Relaxed point defects in CaSrCuH5 (Ama2)

Each is one defect in a periodic cell, named by the atoms that it adds and removes. Nearby atoms may have rearranged, and its site needn't be the most stable one. Unless it was free, the lattice is the bulk crystal's, which may come from another functional.

Sr in place of one Cu atom (Ca10Cu9H50Sr11, charge +1), relaxed in r2SCAN+rVV10:
80
Lattice="6.9805 -6.3844 2.2464 6.9805 6.3844 2.2464 -6.9805 0 8.9855" pbc="T T T"
H 3.945 2.03 1.331
H 1.669 0.238 1.397
Sr 5.41 -2.677 1.983
Sr 1.748 -1.956 1.961
Cu 5.11 1.224 2.099
H 6.956 4.181 2.922
H 6.451 -4.339 3.602
H 3.938 -4.245 3.713
H 8.653 -1.27 3.694
H 5.1 1.322 3.674
H 1.747 -1.311 4.05
H 5.17 -1.533 4.184
H 11.9 -1.483 4.168
H 1.768 1.521 4.196
H 8.701 1.914 4.153
Sr 5.037 3.709 4.207
Cu 5.213 -5.074 4.35
Sr 8.703 -3.705 4.252
Ca 6.93 0.084 4.426
Ca 10.375 0.103 4.479
Ca -3.432 -0.03 4.564
Sr 1.693 -3.795 4.7
Ca 0.004 0.028 4.66
Ca 3.503 0.03 4.694
H 9.877 -1.953 5.819
H -0.47 2.026 5.843
H 6.524 2.184 5.767
H 5.265 -5.087 5.928
H 7.458 -1.985 5.871
H 12.197 -0.196 6.041
H 4.002 2.058 6.023
H 0.521 -2.081 6.127
H 3.039 -2.06 6.069
H 5.308 -0.16 6.147
H 8.637 0.281 6.073
H -1.768 -0.198 6.219
H 1.741 0.232 6.232
H 5.327 4.819 6.439
Sr 5.295 -2.703 6.54
H 1.79 -4.937 6.642
Cu 8.678 -1.242 6.613
Cu -1.727 1.379 6.622
Cu 5.368 1.391 6.614
Sr 1.721 2.738 6.551
Cu 1.791 -1.301 6.735
H 4 -4.347 8.113
H 8.764 -1.291 8.189
H -1.668 1.406 8.182
H 5.518 1.365 8.176
H 1.818 -1.275 8.299
H 0.523 4.237 8.337
H 2.991 4.27 8.288
H -1.51 -1.515 8.642
H 1.803 1.502 8.58
H 5.328 -1.604 8.721
Sr 1.786 -3.614 8.818
Ca -3.45 0.058 8.782
Ca 3.592 -0.03 8.924
Sr -1.788 3.704 8.895
Sr 5.249 3.669 8.874
Cu 1.76 5.072 8.936
Ca 0.041 0.003 8.955
Ca 7.023 -0.054 9.104
H -3.493 -2.282 9.617
H 4.02 1.905 10.182
H 0.56 -1.951 10.327
H 3.024 -1.993 10.41
H -0.531 1.847 10.4
H 1.827 0.233 10.537
H 6.523 2.035 10.484
H -1.978 -0.288 10.577
Sr 1.77 2.602 10.646
H 1.726 5.084 10.551
H 5.322 -0.249 10.672
H 8.783 0.211 10.741
H 1.685 -4.751 10.878
Cu 1.771 -1.252 11.121
Cu 5.222 1.3 11.082
H 5.065 1.396 12.643
Ca 6.861 0.055 13.299

Ca in place of one H atom (Ca11Cu10H49Sr10, charge +1), loosely relaxed in r2SCAN+rVV10:
80
Lattice="6.9805 -6.3844 2.2464 6.9805 6.3844 2.2464 -6.9805 0 8.9855" pbc="T T T"
H 2.725 -3.127 1.995
Ca 0.656 0.488 2.032
Sr 5.158 -2.589 2.149
Cu 2.138 -1.634 2.106
Cu 5.297 1.401 2.098
H 7.9 4.89 3.099
H 0.733 -1.532 3.184
H 8.693 -1.064 3.665
H 5.225 1.488 3.657
H 3.886 -4.353 3.78
H 1.51 1.445 3.938
H 6.457 -3.944 4.079
H 11.875 -1.63 4.09
H 8.482 1.43 4.107
Sr 1.67 -3.623 4.321
Sr 9.145 -3.196 4.346
H 5.231 -1.503 4.274
Sr 5.479 3.821 4.333
Cu 5.163 -5.013 4.36
Ca 3.523 0.019 4.394
Ca 6.897 0.022 4.522
Ca 10.396 0.223 4.473
Ca -0.092 -0.154 4.936
H 3.971 2.086 5.74
H 3.013 -2.018 5.767
H 12.543 -0.015 5.769
H 6.474 2.04 5.823
H 5.423 -5.327 5.884
H 7.552 -2 5.898
H -0.537 1.99 5.977
H 1.829 0.201 6.149
H 0.452 -2.061 6.168
H 10.122 -1.807 6.203
H -1.982 -0.211 6.168
H 5.157 -0.179 6.228
H 8.653 0.324 6.173
Sr 1.754 2.729 6.448
H 1.757 -4.787 6.524
Sr 5.281 -2.744 6.471
H 5.203 4.829 6.527
Cu 1.849 -1.353 6.637
Cu -1.866 1.317 6.638
Cu 5.188 1.404 6.554
Cu 8.702 -1.185 6.663
H 2.972 4.388 7.686
H 5.226 1.49 8.124
H 3.938 -4.235 8.21
H 1.933 -1.385 8.21
H 8.534 -1.265 8.226
H -1.721 1.246 8.195
H 1.79 1.579 8.598
H 5.313 -1.554 8.662
Sr -1.795 3.583 8.652
H -1.642 -1.564 8.791
Ca 3.558 0.063 8.809
Cu 1.978 4.977 8.799
Sr 1.662 -3.685 8.889
Ca 10.426 0.006 8.895
Ca 6.937 0.138 8.875
Sr 4.995 3.758 8.899
H 0.515 4.302 8.851
Ca 0.066 -0.016 8.999
Ca -3.396 -0.032 9.056
H 2.819 4.606 10.104
H -2.951 1.974 10.243
H 3.924 1.945 10.264
H 6.465 2.03 10.317
H -0.478 2.112 10.268
H 0.467 -1.992 10.4
H 1.937 0.15 10.433
H -1.561 -0.153 10.673
H 5.359 -0.219 10.675
H 2.831 -2.48 10.831
H 8.587 0.155 10.835
Cu 5.187 1.372 11.033
Sr 1.739 2.616 11.017
Cu 1.763 -1.296 11.068
H 1.448 -5.132 11.266
Ca 6.83 -0.303 12.594
H 5.237 1.429 12.614

Ca in place of one H atom (Ca11Cu10H49Sr10, charge +3), relaxed in r2SCAN+rVV10:
80
Lattice="6.9805 -6.3844 2.2464 6.9805 6.3844 2.2464 -6.9805 0 8.9855" pbc="T T T"
H 3.664 1.623 1.459
H 2.955 -1.155 1.93
Ca 0.994 0.336 1.927
Cu 1.777 -2.239 2.006
Sr 5.129 -2.653 2.128
Cu 5.14 1.274 2.088
H 7.609 4.559 3.123
H 0.871 -1.61 3.279
H 8.755 -0.794 3.637
H 5.168 1.394 3.659
H 4.046 -4.37 3.87
H 1.649 1.283 3.851
H 6.67 -4.065 4.09
H 11.872 -1.67 4.109
H 5.217 -1.526 4.239
Sr 9.035 -3.07 4.343
H 9.071 2.557 4.263
Sr 5.453 3.765 4.328
Cu 5.39 -5.075 4.397
Ca 3.526 -0.013 4.503
Ca 6.854 0.032 4.499
Sr 1.652 -3.714 4.581
Ca 10.577 0.197 4.575
Ca -0.109 -0.138 4.892
H 3.008 -2 5.75
H 12.736 -0.058 5.814
H 3.966 2.049 5.825
H 6.513 2.002 5.792
H 7.527 -1.906 5.93
H -0.535 1.974 5.902
H 5.357 -5.289 5.957
H 8.7 0.372 5.979
H 10.14 -1.73 6.137
H 0.447 -2.052 6.164
H 5.159 -0.207 6.196
H 1.805 0.196 6.182
H -1.96 -0.248 6.289
Sr 1.714 2.755 6.435
Sr 5.249 -2.764 6.486
H 5.222 4.803 6.536
H 1.765 -4.857 6.64
Cu 1.836 -1.361 6.643
Cu 8.734 -1.095 6.641
Cu 5.24 1.37 6.555
Cu -1.813 1.313 6.65
Ca 3.475 6.366 6.736
H 2.996 4.308 7.803
H 5.335 1.404 8.12
H 1.952 -1.46 8.21
H 8.626 -1.205 8.2
H -1.619 1.272 8.21
H 3.934 -4.227 8.36
H 1.722 1.517 8.502
H 0.45 4.256 8.598
H 5.283 -1.576 8.658
Ca 3.559 0.058 8.731
H -1.697 -1.68 8.751
Ca -3.319 -0.073 8.816
Sr 5.08 3.655 8.841
Cu 1.915 4.936 8.758
Sr 1.612 -3.727 8.945
Ca 0.047 -0.122 8.907
Ca 6.943 0.034 8.971
H 1.888 0.146 10.286
H 3.918 1.934 10.259
H 6.448 1.981 10.306
H -0.707 2.149 10.338
H 2.249 4.805 10.295
H 0.417 -1.97 10.519
H -1.639 -0.237 10.573
H 5.315 -0.255 10.713
Sr 1.639 2.542 10.705
H 8.574 0.12 10.777
Sr 5.076 -2.8 10.874
H 2.742 -2.451 10.901
H 1.521 -5.322 11.14
Cu 1.725 -1.204 11.081
Cu 5.17 1.344 11.052
Ca 6.844 -0.41 12.576
H 5.309 1.402 12.625

Ca in place of one H atom (Ca11Cu10H49Sr10, charge -1), relaxed in r2SCAN+rVV10:
80
Lattice="6.9805 -6.3844 2.2464 6.9805 6.3844 2.2464 -6.9805 0 8.9855" pbc="T T T"
H 3.043 -2.119 1.163
H 4.063 2.19 1.431
H 1.697 0.125 1.625
H 5.244 4.836 1.934
Sr 5.245 -2.68 2.043
Cu 1.858 -1.434 2.005
Cu 5.26 1.308 2.043
H 6.509 -4.407 3.56
H 2.056 -1.563 3.557
H 8.647 -1.256 3.629
H 5.329 1.272 3.618
H 4.011 -4.413 3.708
Ca -0.077 -0.745 3.882
H 7.351 4.322 3.944
Sr 8.756 -3.628 4.06
H 5.166 -1.519 4.144
H 5.293 6.11 4.12
H 8.734 1.512 4.209
Sr 4.861 3.528 4.193
Cu 5.306 -5.058 4.418
Ca 3.449 0.062 4.396
Ca 6.942 -0.028 4.486
Ca 10.424 -0.035 4.505
Ca 13.896 0.011 4.499
Ca -3.368 0.121 4.611
Ca 0.3 2.121 4.83
H 0.497 -2.174 5.648
H 9.832 -1.93 5.612
H 1.421 0.2 5.597
H 7.367 -2.28 5.748
H 2.891 -1.92 5.668
H -1.349 -0.003 5.846
H 3.901 1.894 5.807
H 6.402 2.143 5.854
H 5.423 -4.922 5.981
H 5.238 -0.139 6.026
H 8.549 0.099 6.141
Cu 1.616 -1.24 6.423
H 1.843 -4.811 6.47
Sr 4.999 -2.407 6.466
Sr 8.726 2.564 6.527
H 4.873 4.597 6.482
Cu 8.602 -1.484 6.624
Cu 5.196 1.348 6.625
Cu -1.685 1.322 6.713
H -0.242 2.079 7.021
Sr 2.17 3.004 7.004
H 1.685 -1.24 7.996
H 4.197 -4.227 8.097
H 9.069 -1.253 8.15
H 0.586 4.508 8.126
H -2.051 1.232 8.23
H 5.341 1.324 8.187
H -0.454 -4.28 8.295
H 1.823 -6.045 8.416
H 3.182 4.593 8.6
H -1.72 -1.523 8.69
H 5.093 -1.514 8.66
Sr -1.637 3.688 8.678
Sr 1.821 -3.626 8.803
H 1.825 1.594 8.817
Ca 7.069 -0.118 8.882
Ca -0.021 0.112 8.882
Sr 5.384 3.658 8.895
Ca -3.561 -0.096 8.97
Ca 3.511 0.056 9.024
Cu 1.741 5.239 8.972
H 0.496 -2.02 10.293
H -0.471 2.023 10.272
H 4.01 2.04 10.374
H 3.007 -2.023 10.458
H -1.789 -0.216 10.542
H 1.719 0.247 10.536
H 1.553 5.06 10.518
H 5.301 -0.205 10.578
H 1.726 -4.847 10.902
Cu 1.698 -1.255 11.046
Cu 5.248 1.303 11.126
Sr 1.733 2.662 11.052
H 5.148 1.303 12.701

Ca in place of one H atom (Ca11Cu10H49Sr10, charge -3), relaxed in r2SCAN+rVV10:
80
Lattice="6.9805 -6.3844 2.2464 6.9805 6.3844 2.2464 -6.9805 0 8.9855" pbc="T T T"
Cu 2.596 -1.781 2.011
Sr 5.298 -2.649 2.14
Cu 5.221 1.358 2.118
Ca 0.799 0.089 2.205
H 7.747 4.537 3.344
H 0.194 -1.59 3.48
H 8.791 -1.139 3.717
H 5.262 1.461 3.684
H 4.003 -4.386 3.801
H 1.535 1.355 4.009
H 11.959 -1.599 4.147
H 6.583 -4.142 4.218
H 8.601 1.563 4.215
Sr 1.67 -3.549 4.303
Sr 9.015 -3.408 4.295
H 5.369 -1.541 4.28
Ca 3.539 -0.083 4.395
Sr 5.428 3.835 4.393
Cu 5.268 -5.107 4.465
Ca 6.968 0.044 4.516
Ca 10.469 0.175 4.57
Ca -0.243 -0.079 4.968
H 3.946 2.036 5.788
H 3.016 -2.025 5.923
H 7.555 -2.021 5.891
H 12.585 -0.093 5.894
H 6.462 2.03 5.876
H 5.183 -5.239 6.038
H -0.576 2.007 5.987
H 0.429 -2.026 6.084
H 10.095 -1.897 6.062
H 1.749 0.218 6.135
H 5.222 -0.203 6.156
H 8.691 0.292 6.154
H -2.09 -0.211 6.333
H 1.697 -4.766 6.487
Sr 5.307 -2.757 6.49
Sr 1.724 2.727 6.451
Cu 8.734 -1.239 6.632
Cu 5.177 1.352 6.578
H 4.967 4.817 6.636
Cu 1.774 -1.304 6.653
Cu -1.936 1.37 6.694
H 0.444 4.348 7.926
H 2.941 4.323 7.943
H 3.917 -4.27 8.089
H 1.774 -1.327 8.224
H 8.661 -1.265 8.194
H -1.645 1.327 8.236
H 5.192 1.379 8.151
H 5.236 -1.543 8.628
H 1.811 1.584 8.602
H -1.402 -1.552 8.702
Cu 1.715 4.975 8.736
Sr 1.694 -3.675 8.874
Ca 3.51 -0.017 8.943
Ca 6.939 0.043 8.913
Sr 5.075 3.683 8.912
Ca -3.331 -0.042 8.956
Ca 10.35 0.031 9.027
Ca 0.084 0.063 9.036
H -5.431 1.199 9.123
H -3.537 -2.262 9.626
H 3.931 1.906 10.21
H -2.93 2.02 10.17
H 3.04 -1.983 10.327
H 6.445 2.045 10.318
H -0.495 2.104 10.305
H 1.885 4.984 10.288
H 0.592 -2.067 10.524
H 1.796 0.247 10.52
H -1.493 -0.185 10.693
H 5.39 -0.226 10.704
H 8.527 0.194 10.677
Sr 5.225 -2.709 10.955
Sr 1.777 2.669 11.04
Cu 1.844 -1.235 11.123
Cu 5.175 1.342 11.074
H 5.235 1.413 12.649
Ca 6.876 -0.246 12.756

Ca in place of one H atom (Ca11Cu10H49Sr10, charge +2, atomic moments summing to 0.3 μB), loosely relaxed in r2SCAN+rVV10:
80
Lattice="6.9805 -6.3844 2.2464 6.9805 6.3844 2.2464 -6.9805 0 8.9855" pbc="T T T"
H 3.694 1.637 1.46
H 2.962 -1.158 1.926
Ca 1.027 0.325 1.911
Cu 1.79 -2.244 1.998
Sr 5.114 -2.666 2.126
Cu 5.161 1.257 2.097
H 7.609 4.53 3.096
H 0.831 -1.633 3.237
H 8.76 -0.815 3.663
H 5.195 1.396 3.663
H 4.051 -4.381 3.864
H 1.661 1.301 3.857
H 6.662 -4.071 4.108
H 11.861 -1.674 4.121
H 5.227 -1.528 4.243
H 9.092 2.554 4.262
Sr 5.478 3.781 4.327
Cu 5.394 -5.085 4.42
Sr 9.018 -3.117 4.356
Ca 3.541 -0.013 4.514
Ca 6.863 0.034 4.513
Sr 1.673 -3.7 4.583
Ca 10.58 0.194 4.602
Ca -0.107 -0.106 4.835
H 3.033 -2.012 5.816
H 12.742 -0.058 5.825
H 6.521 2.009 5.815
H 3.976 2.05 5.822
H 7.523 -1.888 5.916
H -0.527 1.979 5.91
H 5.289 -5.246 5.992
H 8.704 0.386 5.993
H 0.449 -2.043 6.127
H 10.131 -1.732 6.141
H 5.173 -0.208 6.201
H 1.806 0.196 6.176
H -1.952 -0.248 6.282
Sr 1.73 2.747 6.429
Sr 5.282 -2.778 6.497
H 5.212 4.805 6.539
H 1.746 -4.855 6.636
Cu 1.822 -1.355 6.643
Cu 8.724 -1.087 6.638
Cu -1.817 1.313 6.647
Cu 5.24 1.371 6.561
H 3 4.307 7.793
H 5.326 1.396 8.128
H 1.906 -1.449 8.217
H 8.621 -1.209 8.196
H -1.62 1.272 8.21
H 3.93 -4.23 8.354
H 1.719 1.517 8.498
H 0.451 4.263 8.505
H -1.693 -1.678 8.745
H 5.26 -1.577 8.664
Ca 3.546 0.054 8.734
Cu 1.905 4.939 8.738
Ca -3.337 -0.063 8.816
Sr 5.09 3.653 8.828
Ca 0.039 -0.106 8.919
Sr 1.611 -3.735 8.966
Ca 6.941 0.031 8.976
Ca 10.454 -0.014 8.979
H 3.915 1.928 10.227
H 1.883 0.155 10.296
H 6.44 1.981 10.314
H -0.691 2.129 10.331
H 2.245 4.804 10.27
H 0.412 -1.955 10.536
H -1.651 -0.248 10.562
H 5.317 -0.265 10.719
Sr 1.641 2.548 10.704
H 8.573 0.127 10.774
Sr 5.094 -2.808 10.907
H 2.744 -2.443 10.902
Cu 5.153 1.329 11.043
H 1.527 -5.314 11.12
Cu 1.727 -1.194 11.094
Ca 6.854 -0.387 12.593
H 5.269 1.4 12.616

Ca in place of one Cu atom (Ca11Cu9H50Sr10, charge +1), loosely relaxed in r2SCAN+rVV10:
80
Lattice="6.9805 -6.3844 2.2464 6.9805 6.3844 2.2464 -6.9805 0 8.9855" pbc="T T T"
H 3.95 2.021 1.337
H 1.698 0.222 1.401
Ca 1.743 -1.847 1.898
Sr 5.348 -2.696 2.001
Cu 5.134 1.237 2.101
H 7.023 4.215 3.006
H 6.471 -4.352 3.6
H 3.967 -4.294 3.737
H 8.675 -1.27 3.707
H 5.115 1.306 3.676
H 1.748 -1.366 3.928
H 5.173 -1.542 4.191
H 11.956 -1.489 4.168
H 1.761 1.504 4.184
H 8.736 2.128 4.24
Sr 5.072 3.681 4.223
Sr 8.71 -3.708 4.26
Cu 5.247 -5.093 4.359
Ca 6.922 0.058 4.449
Ca -3.445 -0.023 4.55
Ca 10.405 0.098 4.488
Sr 1.708 -3.796 4.631
Ca 0.005 0.011 4.64
Ca 3.49 0.019 4.669
H 9.906 -1.965 5.831
H -0.467 2.016 5.845
H 6.505 2.134 5.813
H 5.284 -5.097 5.937
H 7.462 -1.988 5.871
H 3.029 -2.051 6.037
H 8.655 0.269 6.039
H 3.988 2.036 5.997
H 0.517 -2.06 6.059
H 5.282 -0.191 6.144
H 12.237 -0.217 6.054
H -1.765 -0.209 6.204
H 1.74 0.224 6.211
H 5.308 4.809 6.445
Sr 5.3 -2.717 6.546
H 1.782 -4.921 6.608
Cu 8.693 -1.249 6.606
Cu -1.723 1.361 6.619
Cu 5.33 1.356 6.619
Sr 1.722 2.726 6.553
Cu 1.777 -1.305 6.72
H 3.999 -4.352 8.121
H 8.752 -1.292 8.184
H 5.425 1.328 8.186
H -1.669 1.392 8.181
H 1.791 -1.288 8.283
H 0.513 4.256 8.323
H 2.991 4.283 8.281
H -1.547 -1.529 8.641
H 1.786 1.51 8.604
H 5.305 -1.605 8.723
Sr 1.771 -3.638 8.82
Ca -3.447 0.047 8.801
Sr 5.254 3.645 8.841
Ca 3.564 -0.017 8.941
Sr -1.794 3.693 8.871
Cu 1.753 5.082 8.926
Ca 0.031 0.012 8.979
Ca 7.01 -0.038 9.084
H -3.567 -2.2 9.733
H 4.011 1.939 10.221
H 0.542 -1.963 10.359
H 3.009 -1.988 10.406
H -0.53 1.903 10.403
H 6.517 2.026 10.457
H 1.729 5.094 10.539
H -1.9 -0.273 10.562
H 1.802 0.244 10.573
H 5.296 -0.244 10.66
H 8.769 0.219 10.721
Sr 1.764 2.627 10.705
H 1.709 -4.756 10.886
Cu 1.763 -1.25 11.132
Cu 5.219 1.304 11.084
H 5.094 1.385 12.648
Ca 6.882 0.059 13.298

Cu in place of one H atom (Ca10Cu11H49Sr10, charge +2), loosely relaxed in r2SCAN+rVV10:
80
Lattice="6.9805 -6.3844 2.2464 6.9805 6.3844 2.2464 -6.9805 0 8.9855" pbc="T T T"
H 3.026 -1.908 1.487
Cu 0.627 0.699 1.592
H 5.267 -0.212 1.709
H 5.013 4.7 1.856
Sr 5.298 -2.694 2.122
Cu 5.274 1.347 2.128
Cu 1.827 -1.253 2.299
H 1.929 0.488 2.655
H 7.498 5.232 3.581
H 4.091 -4.296 3.682
H 8.65 -1.095 3.675
H 5.162 1.431 3.687
H 1.634 -1.52 3.819
H 3.106 4.432 3.837
H 6.683 -4.346 4.27
Sr 9.079 -3.333 4.269
H 5.315 -1.572 4.254
H 8.696 1.65 4.275
Sr 5.397 3.79 4.302
Cu 5.241 -5.167 4.411
Sr 1.79 -3.765 4.433
Ca -0.094 -0.077 4.489
Ca 3.595 -0.11 4.47
Ca 6.951 0.084 4.542
Ca 10.424 0.083 4.55
H 3.959 2.03 5.804
H 7.564 -2.12 5.912
H 12.222 -0.183 5.924
H 1.768 0.266 5.875
H -0.458 1.975 5.881
H 6.5 2.086 5.877
H 5.08 -5.17 5.983
H 0.505 -2.048 5.981
H 3.039 -2.019 5.952
H -1.796 -0.246 6.073
H 5.25 -0.195 6.181
H 8.689 0.203 6.176
Sr 5.32 -2.768 6.532
H 5.213 4.799 6.464
H 1.733 -4.852 6.559
Cu 1.76 -1.229 6.579
Cu -1.741 1.262 6.603
Cu 5.219 1.375 6.583
Sr 1.767 2.732 6.645
Cu 8.721 -1.319 6.675
Ca 3.438 6.338 6.779
H 3.016 4.362 8.053
H 8.633 -1.333 8.245
H 1.775 -1.205 8.156
H -1.715 1.199 8.174
H 5.266 1.4 8.156
H 3.995 -4.276 8.266
H 0.428 4.468 8.336
H 5.227 -1.57 8.686
H 1.737 1.563 8.709
Sr -1.785 3.539 8.652
Sr 1.729 -3.597 8.767
H -1.755 -1.586 8.769
Sr 5.204 3.719 8.819
Ca 3.534 0.059 8.883
Cu 1.841 5.035 8.875
Ca -3.485 -0.04 9.039
Ca 0.007 0.01 9.034
Ca 6.946 0.021 8.957
H -2.931 1.946 10.221
H 3.953 2.032 10.19
H 0.492 -2 10.366
H 6.489 2.007 10.447
H -0.453 2.075 10.391
H 1.867 4.949 10.442
H 1.874 0.197 10.495
H 2.87 -2.362 10.732
H 5.279 -0.208 10.702
H 8.631 0.236 10.842
Cu 5.125 1.391 11.047
Cu 1.736 -1.27 11.085
Sr 1.819 2.641 11.062
H 1.345 -5.14 11.386
H 5.071 1.401 12.622
Ca 6.771 -0.237 12.659

Cu in place of one H atom (Ca10Cu11H49Sr10, charge +4), loosely relaxed in r2SCAN+rVV10:
80
Lattice="6.9805 -6.3844 2.2464 6.9805 6.3844 2.2464 -6.9805 0 8.9855" pbc="T T T"
H 1.335 -0.58 0.953
H -1.006 -0.007 1.349
H 2.902 -2.054 1.426
Cu 0.504 0.683 1.553
H 5.078 -0.291 1.675
H 5.069 4.775 1.896
Sr 5.264 -2.701 2.068
Cu 5.03 1.248 2.104
Cu 2.062 -1.071 2.285
H 1.545 0.412 2.801
H 4.101 -4.465 3.572
H 8.604 -1.118 3.686
H 4.977 1.407 3.666
H 2.054 -1.486 3.771
H 8.659 1.692 4.247
Sr 9.095 -3.313 4.315
H 5.352 -1.671 4.286
Sr 5.347 3.714 4.291
Cu 5.217 -5.138 4.463
Sr 1.847 -3.784 4.453
Ca 6.933 0.095 4.481
Ca 10.384 0.052 4.474
Ca -0.118 -0.04 4.555
H 6.84 -4.578 4.736
Ca 3.671 -0.125 4.666
Ca -3.568 -0.042 4.669
H 0.534 -1.999 5.773
H -0.454 1.951 5.845
H 6.534 2.123 5.843
H 1.773 0.278 5.879
H 3.983 2.028 5.896
H 4.973 -5.163 6.011
H 3.062 -2.019 6.038
H 10.17 -1.83 6.027
H 7.682 -2.29 6.121
H 8.644 0.192 6.131
H -1.803 -0.254 6.165
H 5.367 -0.2 6.241
H 5.213 4.861 6.401
Cu 1.726 -1.245 6.549
H 1.711 -4.862 6.602
Sr 5.327 -2.764 6.604
Cu -1.711 1.278 6.625
Cu 5.301 1.387 6.59
Cu 8.804 -1.297 6.698
Sr 1.732 2.761 6.654
H 1.66 -1.214 8.118
H -1.654 1.24 8.19
H 5.331 1.398 8.158
H 3.011 4.319 8.213
H 0.376 4.584 8.229
H 3.992 -4.295 8.327
H 8.727 -1.292 8.274
H -1.784 -1.632 8.73
H 5.184 -1.586 8.694
Ca -3.478 -0.093 8.745
H 1.646 1.541 8.686
Sr -1.801 3.568 8.683
H 1.803 -6.129 8.843
Sr 1.735 -3.538 8.778
Ca 3.501 0.057 8.771
Sr 5.296 3.706 8.778
Ca 6.924 -0.008 8.887
Cu 1.77 5.009 8.899
Ca -0.038 -0.02 9.072
H 3.942 2.055 10.008
H -3.075 1.845 10.111
H 0.457 -1.974 10.371
H 1.911 0.136 10.467
H 1.58 4.877 10.472
H 5.175 -0.205 10.636
H 6.519 1.89 10.596
H -0.573 1.964 10.558
H 2.813 -2.462 10.845
Cu 5.016 1.399 10.95
Sr 1.843 2.554 10.954
Cu 1.731 -1.303 11.097
H 0.971 -4.879 11.443
Ca 6.708 -0.102 12.47
H 4.878 1.43 12.523

Cu in place of one H atom (Ca10Cu11H49Sr10, charge -2), loosely relaxed in r2SCAN+rVV10:
80
Lattice="6.9805 -6.3844 2.2464 6.9805 6.3844 2.2464 -6.9805 0 8.9855" pbc="T T T"
H 2.978 -1.98 1.413
Sr 5.246 -2.664 2.046
Cu 1.653 -1.344 2.129
Cu 0.68 0.791 2.091
Cu 5.297 1.32 2.106
H 7.5 4.254 3.455
H 4.063 -4.32 3.641
H 1.737 -1.494 3.71
H 8.681 -1.111 3.668
H 5.3 1.41 3.664
H 6.639 -4.262 3.953
H 1.617 1.615 4.065
H 11.901 -1.689 4.163
H 5.263 -1.537 4.181
H 8.722 1.571 4.221
Sr 9.088 -3.393 4.266
Ca 3.434 0.014 4.296
Cu 5.256 -5.14 4.401
Sr 1.777 -3.724 4.387
Sr 5.335 3.764 4.358
Ca 6.957 0.061 4.539
Ca 10.449 0.079 4.528
Ca -0.02 -0.089 4.613
H 7.521 -1.944 5.844
H 3.992 1.992 5.765
H 3.046 -2.096 5.927
H 12.228 -0.19 5.92
H -0.497 1.984 5.901
H 6.497 2.034 5.931
H 5.109 -5.162 5.968
H 0.494 -2.059 5.983
H 1.807 0.174 6.045
H 10.045 -1.896 6.072
H 5.209 -0.229 6.108
H 8.71 0.283 6.135
H -1.819 -0.244 6.162
H 1.695 -4.852 6.522
Sr 5.315 -2.759 6.49
Sr 1.783 2.675 6.45
H 5.188 4.799 6.517
Cu 1.808 -1.335 6.624
Cu -1.795 1.301 6.622
Cu 5.199 1.309 6.597
Cu 8.701 -1.223 6.665
Ca 3.435 6.338 6.797
H 2.977 4.32 8.022
H 3.98 -4.363 8.062
H 0.508 4.295 8.094
H 1.819 -1.323 8.198
H 8.606 -1.309 8.22
H -1.756 1.284 8.183
H 5.228 1.327 8.176
H 1.792 1.548 8.597
H -1.739 -1.575 8.719
H 5.225 -1.58 8.674
Sr -1.706 3.613 8.765
Sr 5.175 3.684 8.829
Cu 1.75 5.004 8.847
Sr 1.774 -3.691 8.854
Ca 0.012 -0.003 8.922
Ca 3.509 0.006 8.959
Ca 6.951 0.007 9.028
Ca -3.535 0.002 9.061
H -2.903 1.963 10.224
H 0.483 -1.973 10.342
H -0.445 1.978 10.262
H 3.966 1.971 10.335
H 6.485 2.032 10.42
H 1.871 4.956 10.401
H 2.995 -2.061 10.507
H 1.766 0.244 10.472
H -1.7 -0.222 10.623
H 5.28 -0.248 10.693
H 8.633 0.181 10.691
H 1.694 -4.848 10.975
Sr 1.75 2.648 11.028
Cu 1.72 -1.232 11.076
Cu 5.21 1.308 11.111
H 5.206 1.36 12.685
Ca 6.941 -0.178 13.179

Cu in place of one H atom (Ca10Cu11H49Sr10, charge +3, atomic moments summing to 0.6 μB), loosely relaxed in r2SCAN+rVV10:
80
Lattice="6.9805 -6.3844 2.2464 6.9805 6.3844 2.2464 -6.9805 0 8.9855" pbc="T T T"
H 0.645 -1.108 1.232
H 3.022 -1.911 1.467
Cu 0.434 0.558 1.599
H 5.243 -0.234 1.732
H 5.089 4.78 1.875
Sr 5.286 -2.703 2.057
Cu 5.19 1.322 2.126
Cu 1.862 -1.267 2.322
H 1.77 0.46 2.635
H 4.032 -4.408 3.595
H 8.582 -1.156 3.693
H 5.069 1.435 3.686
H 1.626 -1.534 3.832
H 8.693 1.655 4.246
Sr 9.043 -3.38 4.301
H 5.342 -1.646 4.262
Sr 5.422 3.772 4.288
Sr 1.786 -3.795 4.441
Cu 5.174 -5.083 4.459
Ca 3.602 -0.146 4.506
Ca 6.928 0.123 4.457
Ca 10.393 0.055 4.465
H 6.765 -4.499 4.611
Ca -3.557 -0.018 4.623
Ca -0.091 -0.046 4.554
H 12.755 0.153 5.717
H 3.972 2.047 5.833
H 6.514 2.1 5.811
H 1.788 0.278 5.875
H -0.465 1.981 5.9
H 4.995 -5.114 6.013
H 0.517 -2.032 5.964
H 3.043 -2.034 5.966
H 10.172 -1.853 6.014
H -1.791 -0.24 6.113
H 8.617 0.162 6.098
H 7.724 -2.419 6.211
H 5.287 -0.186 6.167
H 5.215 4.873 6.414
H 1.729 -4.852 6.572
Sr 5.323 -2.728 6.596
Cu 1.77 -1.224 6.573
Cu -1.735 1.273 6.628
Cu 5.26 1.39 6.559
Sr 1.755 2.766 6.622
Cu 8.798 -1.314 6.677
H 1.775 -1.174 8.149
H 5.341 1.416 8.13
H 3.029 4.34 8.074
H -1.715 1.213 8.197
H 3.998 -4.269 8.294
H 8.721 -1.274 8.258
H 0.408 4.53 8.333
H 1.695 -6.138 8.645
Sr 1.72 -3.542 8.74
H 5.212 -1.553 8.695
H 1.7 1.577 8.696
Sr -1.812 3.56 8.67
H -1.772 -1.58 8.76
Ca 3.533 0.106 8.806
Sr 5.239 3.719 8.817
Ca 6.959 0.017 8.927
Cu 1.855 5.023 8.876
Ca -3.498 -0.051 8.989
Ca 0.006 0.008 9.046
H 3.95 2.06 10.095
H -2.985 1.92 10.205
H 0.477 -1.978 10.331
H 1.818 4.946 10.445
H 1.933 0.152 10.512
H 6.511 1.949 10.529
H -0.493 2.06 10.472
H 5.232 -0.205 10.648
H 2.798 -2.503 10.868
Cu 5.066 1.389 10.985
Sr 1.84 2.622 11.022
Cu 1.732 -1.311 11.097
H 1.176 -5.116 11.456
Ca 6.781 -0.174 12.496
H 4.978 1.403 12.558
